Relaxed structures: F-43m LiZnN(110) on Fm-3m Rb2PbCl6(110)

4 cells of LiZnN(110) on 1 of Rb2PbCl6(110), with [1-10] along [1-10]; the film is strained by +4.3% and +4.3% in the plane and −2.1% along its normal. The learned potential PET-MAD placed the film on the substrate, for up to three pairs of terminations. DFT then relaxed up to 6 Å on each side of the interface, with the rest of the substrate held and the rest of the film rigid, and the same atoms of each slab alone.

The interface (42 Cl, 52 Li, 52 N, 7 Pb, 14 Rb and 52 Zn atoms), relaxed in r2SCAN+rVV10:
219
Lattice="7.1708 0 0 0 10.141 0 0 0 64" pbc="T T F"
Cl 5.288 0.001 7.686
Cl 1.875 10.137 7.689
Pb 7.167 -0.001 9.338
Cl 0 2.538 9.443
Cl 7.161 7.599 9.444
Rb 3.583 2.333 9.632
Rb 3.583 7.805 9.628
Cl 5.423 0.001 11.231
Cl 1.818 5.074 11.176
Cl 5.345 5.066 11.171
Cl 1.743 10.139 11.23
Cl 3.578 2.534 13.033
Rb 7.17 2.511 13.012
Pb 3.586 5.071 13.01
Rb 0.001 7.626 13.011
Cl 3.59 7.607 13.033
Cl 1.791 0 14.803
Cl 5.379 0 14.803
Cl 1.794 5.071 14.801
Cl 5.377 5.071 14.801
Pb 0 0 16.595
Cl 0 2.533 16.595
Rb 3.585 2.535 16.595
Cl 0 7.608 16.595
Rb 3.585 7.606 16.595
Cl 1.791 0 18.386
Cl 5.379 0 18.386
Cl 1.794 5.071 18.389
Cl 5.377 5.071 18.389
Rb 0 2.535 20.18
Cl 3.585 2.537 20.18
Pb 3.585 5.071 20.18
Rb 0 7.606 20.18
Cl 3.585 7.604 20.18
Cl 1.791 0 21.974
Cl 5.379 0 21.974
Cl 1.794 5.071 21.972
Cl 5.377 5.071 21.972
Pb 0 0 23.766
Cl 0 2.533 23.766
Rb 3.585 2.535 23.766
Cl 0 7.608 23.766
Rb 3.585 7.606 23.766
Cl 1.791 0 25.557
Cl 5.379 0 25.557
Cl 1.794 5.071 25.56
Cl 5.377 5.071 25.56
Rb 0.025 2.489 27.249
Cl 3.593 2.513 27.334
Rb 0.008 7.649 27.269
Pb 3.593 5.076 27.364
Cl 3.576 7.633 27.381
Cl 5.465 5.08 29.169
Cl 5.517 10.138 29.228
Cl 1.857 5.052 29.288
Cl 2.003 0.039 29.554
Rb 3.827 2.544 30.584
Rb 3.753 7.63 30.701
Pb 0.013 10.13 31.293
Cl 6.972 7.307 31.889
Cl 6.852 2.732 32.099
Cl 5.306 10.072 33.937
Li 7.104 8.035 34.049
Cl 1.698 10.123 33.959
Li 7.04 1.732 34.216
Li 3.544 1.295 34.602
Li 5.137 6.412 35.834
N 3.566 2.626 36.008
N 7.13 2.571 35.986
Zn 1.753 3.197 36.035
N 7.028 7.737 35.983
N 3.567 7.765 36.035
Zn 1.744 8.66 36.011
Zn 5.361 3.33 36.127
Zn 5.289 8.84 36.09
Zn 2.884 6.288 36.909
Zn 7.127 0.989 37.136
Zn 0.026 6.103 37.075
Zn 3.525 1.159 37.354
N 5.453 5.001 37.426
N 1.735 -0.001 37.591
N 5.314 0.053 37.625
Li 3.549 3.909 37.63
N 1.675 5.002 37.556
Li 0.01 3.703 37.664
Li 7.128 8.698 37.706
Li 3.509 8.807 37.734
Li 5.196 6.552 38.94
Li 1.668 1.451 39.155
Li 5.383 1.487 39.157
Li 1.702 6.537 39.22
N 3.539 2.78 39.35
Zn 5.369 4.018 39.288
N 7.133 2.804 39.416
Zn 1.749 3.953 39.356
N 3.511 7.897 39.442
N 7.117 7.878 39.433
Zn 1.731 9.062 39.362
Zn 5.331 9.062 39.365
N 1.735 0.272 40.984
N 5.32 0.272 40.984
Zn 3.526 1.539 40.984
Zn 7.112 1.539 40.984
Li 3.528 4.061 40.985
Li 7.113 4.061 40.985
N 1.735 5.342 40.984
N 5.32 5.342 40.984
Zn 3.526 6.609 40.984
Zn 7.112 6.609 40.984
Li 3.528 9.132 40.985
Li 7.113 9.132 40.985
Li 1.735 1.526 42.667
Li 5.32 1.526 42.667
N 3.527 2.807 42.666
N 7.113 2.807 42.666
Zn 1.734 4.074 42.667
Zn 5.319 4.074 42.667
Li 1.735 6.597 42.667
Li 5.32 6.597 42.667
N 3.527 7.878 42.666
N 7.113 7.878 42.666
Zn 1.734 9.145 42.667
Zn 5.319 9.145 42.667
N 1.735 0.272 44.349
N 5.32 0.272 44.349
Zn 3.526 1.539 44.349
Zn 7.112 1.539 44.349
Li 3.528 4.061 44.349
Li 7.113 4.061 44.349
N 1.735 5.342 44.349
N 5.32 5.342 44.349
Zn 3.526 6.609 44.349
Zn 7.112 6.609 44.349
Li 3.528 9.132 44.349
Li 7.113 9.132 44.349
Li 1.735 1.526 46.032
Li 5.32 1.526 46.032
N 3.527 2.807 46.031
N 7.113 2.807 46.031
Zn 1.734 4.074 46.032
Zn 5.319 4.074 46.032
Li 1.735 6.597 46.032
Li 5.32 6.597 46.032
N 3.527 7.878 46.031
N 7.113 7.878 46.031
Zn 1.734 9.145 46.032
Zn 5.319 9.145 46.032
N 1.735 0.272 47.714
N 5.32 0.272 47.714
Zn 3.526 1.539 47.714
Zn 7.112 1.539 47.714
Li 3.528 4.061 47.714
Li 7.113 4.061 47.714
N 1.735 5.342 47.714
N 5.32 5.342 47.714
Zn 3.526 6.609 47.714
Zn 7.112 6.609 47.714
Li 3.528 9.132 47.714
Li 7.113 9.132 47.714
Li 1.735 1.526 49.397
Li 5.32 1.526 49.397
N 3.527 2.807 49.396
N 7.113 2.807 49.396
Zn 1.734 4.074 49.396
Zn 5.319 4.074 49.396
Li 1.735 6.597 49.397
Li 5.32 6.597 49.397
N 3.527 7.878 49.396
N 7.113 7.878 49.396
Zn 1.734 9.145 49.396
Zn 5.319 9.145 49.396
N 1.735 0.272 51.079
N 5.32 0.272 51.079
Zn 3.526 1.539 51.079
Zn 7.112 1.539 51.079
Li 3.528 4.061 51.079
Li 7.113 4.061 51.079
N 1.735 5.342 51.079
N 5.32 5.342 51.079
Zn 3.526 6.609 51.079
Zn 7.112 6.609 51.079
Li 3.528 9.132 51.079
Li 7.113 9.132 51.079
N 3.529 2.811 52.732
N 7.114 2.811 52.732
Zn 1.734 4.056 52.735
Zn 5.319 4.056 52.735
N 3.529 7.882 52.732
N 7.114 7.882 52.732
Zn 1.734 9.127 52.735
Zn 5.319 9.127 52.735
Li 1.734 1.523 52.763
Li 5.32 1.523 52.763
Li 1.734 6.593 52.763
Li 5.32 6.593 52.763
Li 3.528 4.154 54.367
Li 7.113 4.154 54.367
Li 3.528 9.224 54.367
Li 7.113 9.224 54.367
N 1.736 0.279 54.491
N 5.321 0.279 54.491
Zn 3.527 1.569 54.468
Zn 7.112 1.569 54.468
N 1.736 5.35 54.491
N 5.321 5.35 54.491
Zn 3.527 6.64 54.468
Zn 7.112 6.64 54.468
Zn 1.734 3.783 55.877
Zn 5.32 3.783 55.877
Zn 1.734 8.853 55.877
Zn 5.32 8.853 55.877
N 3.526 2.86 56.005
N 7.112 2.86 56.005
N 3.526 7.931 56.005
N 7.112 7.931 56.005
Li 1.736 1.492 56.321
Li 5.322 1.492 56.321
Li 1.736 6.563 56.321
Li 5.322 6.563 56.321

The strained slab of F-43m LiZnN(110) alone (52 Li, 52 N and 52 Zn atoms), relaxed in r2SCAN+rVV10:
156
Lattice="7.1708 0 0 0 10.141 0 0 0 33.6" pbc="T T F"
Li 1.617 1.493 6.494
Li 5.205 1.495 6.492
Li 1.61 6.563 6.493
Li 5.194 6.564 6.492
N 3.576 2.888 6.819
N 7.161 2.888 6.82
N 3.577 7.958 6.819
N 7.162 7.959 6.819
Zn 1.789 3.792 6.959
Zn 5.374 3.793 6.96
Zn 1.791 8.862 6.959
Zn 5.376 8.862 6.959
N 1.751 0.303 8.342
N 5.336 0.303 8.342
N 1.75 5.374 8.341
N 5.335 5.374 8.342
Zn 3.494 1.605 8.359
Zn 7.079 1.606 8.36
Zn 3.491 6.676 8.36
Zn 7.076 6.677 8.359
Li 3.567 4.197 8.453
Li 7.153 4.198 8.452
Li 3.568 9.268 8.453
Li 7.154 9.268 8.452
Li 1.722 1.524 10.055
Li 5.306 1.523 10.056
N 3.534 2.84 10.101
N 7.119 2.84 10.101
Zn 1.753 4.066 10.097
Zn 5.339 4.065 10.096
Li 1.72 6.595 10.055
Li 5.305 6.593 10.056
N 3.533 7.91 10.101
N 7.119 7.911 10.101
Zn 1.754 9.137 10.096
Zn 5.339 9.136 10.097
N 1.739 0.296 11.751
N 5.324 0.296 11.751
Zn 3.531 1.563 11.752
Zn 7.116 1.563 11.752
Li 3.532 4.086 11.752
Li 7.117 4.086 11.752
N 1.739 5.367 11.751
N 5.324 5.367 11.751
Zn 3.531 6.634 11.752
Zn 7.116 6.634 11.752
Li 3.532 9.156 11.752
Li 7.117 9.156 11.752
Li 1.739 1.55 13.434
Li 5.324 1.55 13.434
N 3.531 2.831 13.434
N 7.117 2.831 13.434
Zn 1.738 4.098 13.434
Zn 5.323 4.098 13.434
Li 1.739 6.621 13.434
Li 5.324 6.621 13.434
N 3.531 7.902 13.434
N 7.117 7.902 13.434
Zn 1.738 9.169 13.434
Zn 5.323 9.169 13.434
N 1.739 0.296 15.116
N 5.324 0.296 15.116
Zn 3.531 1.563 15.116
Zn 7.116 1.563 15.116
Li 3.532 4.086 15.117
Li 7.117 4.086 15.117
N 1.739 5.367 15.116
N 5.324 5.367 15.116
Zn 3.531 6.634 15.116
Zn 7.116 6.634 15.116
Li 3.532 9.156 15.117
Li 7.117 9.156 15.117
Li 1.739 1.55 16.799
Li 5.324 1.55 16.799
N 3.531 2.831 16.799
N 7.117 2.831 16.799
Zn 1.738 4.098 16.799
Zn 5.323 4.098 16.799
Li 1.739 6.621 16.799
Li 5.324 6.621 16.799
N 3.531 7.902 16.799
N 7.117 7.902 16.799
Zn 1.738 9.169 16.799
Zn 5.323 9.169 16.799
N 1.739 0.296 18.481
N 5.324 0.296 18.481
Zn 3.531 1.563 18.481
Zn 7.116 1.563 18.481
Li 3.532 4.086 18.482
Li 7.117 4.086 18.482
N 1.739 5.367 18.481
N 5.324 5.367 18.481
Zn 3.531 6.634 18.481
Zn 7.116 6.634 18.481
Li 3.532 9.156 18.482
Li 7.117 9.156 18.482
Li 1.739 1.55 20.164
Li 5.324 1.55 20.164
N 3.531 2.831 20.163
N 7.117 2.831 20.163
Zn 1.738 4.098 20.164
Zn 5.323 4.098 20.164
Li 1.739 6.621 20.164
Li 5.324 6.621 20.164
N 3.531 7.902 20.163
N 7.117 7.902 20.163
Zn 1.738 9.169 20.164
Zn 5.323 9.169 20.164
N 1.739 0.296 21.846
N 5.324 0.296 21.846
Zn 3.531 1.563 21.846
Zn 7.116 1.563 21.846
Li 3.532 4.086 21.846
Li 7.117 4.086 21.846
N 1.739 5.367 21.846
N 5.324 5.367 21.846
Zn 3.531 6.634 21.846
Zn 7.116 6.634 21.846
Li 3.532 9.156 21.846
Li 7.117 9.156 21.846
Li 1.739 1.547 23.531
Li 5.324 1.547 23.531
N 3.533 2.835 23.5
N 7.118 2.835 23.5
Zn 1.738 4.08 23.503
Zn 5.324 4.08 23.503
Li 1.739 6.617 23.531
Li 5.324 6.617 23.531
N 3.533 7.906 23.5
N 7.118 7.906 23.5
Zn 1.738 9.151 23.503
Zn 5.324 9.151 23.503
Li 3.532 4.178 25.134
Li 7.117 4.178 25.134
Li 3.532 9.248 25.134
Li 7.117 9.248 25.134
Zn 3.531 1.594 25.236
Zn 7.116 1.594 25.236
Zn 3.531 6.664 25.236
Zn 7.116 6.664 25.236
N 1.74 0.303 25.258
N 5.325 0.303 25.258
N 1.74 5.374 25.258
N 5.325 5.374 25.258
Zn 1.739 3.807 26.645
Zn 5.324 3.807 26.645
Zn 1.739 8.878 26.645
Zn 5.324 8.878 26.645
N 3.531 2.884 26.772
N 7.116 2.884 26.772
N 3.531 7.955 26.772
N 7.116 7.955 26.772
Li 1.74 1.516 27.089
Li 5.326 1.516 27.089
Li 1.74 6.587 27.089
Li 5.326 6.587 27.089
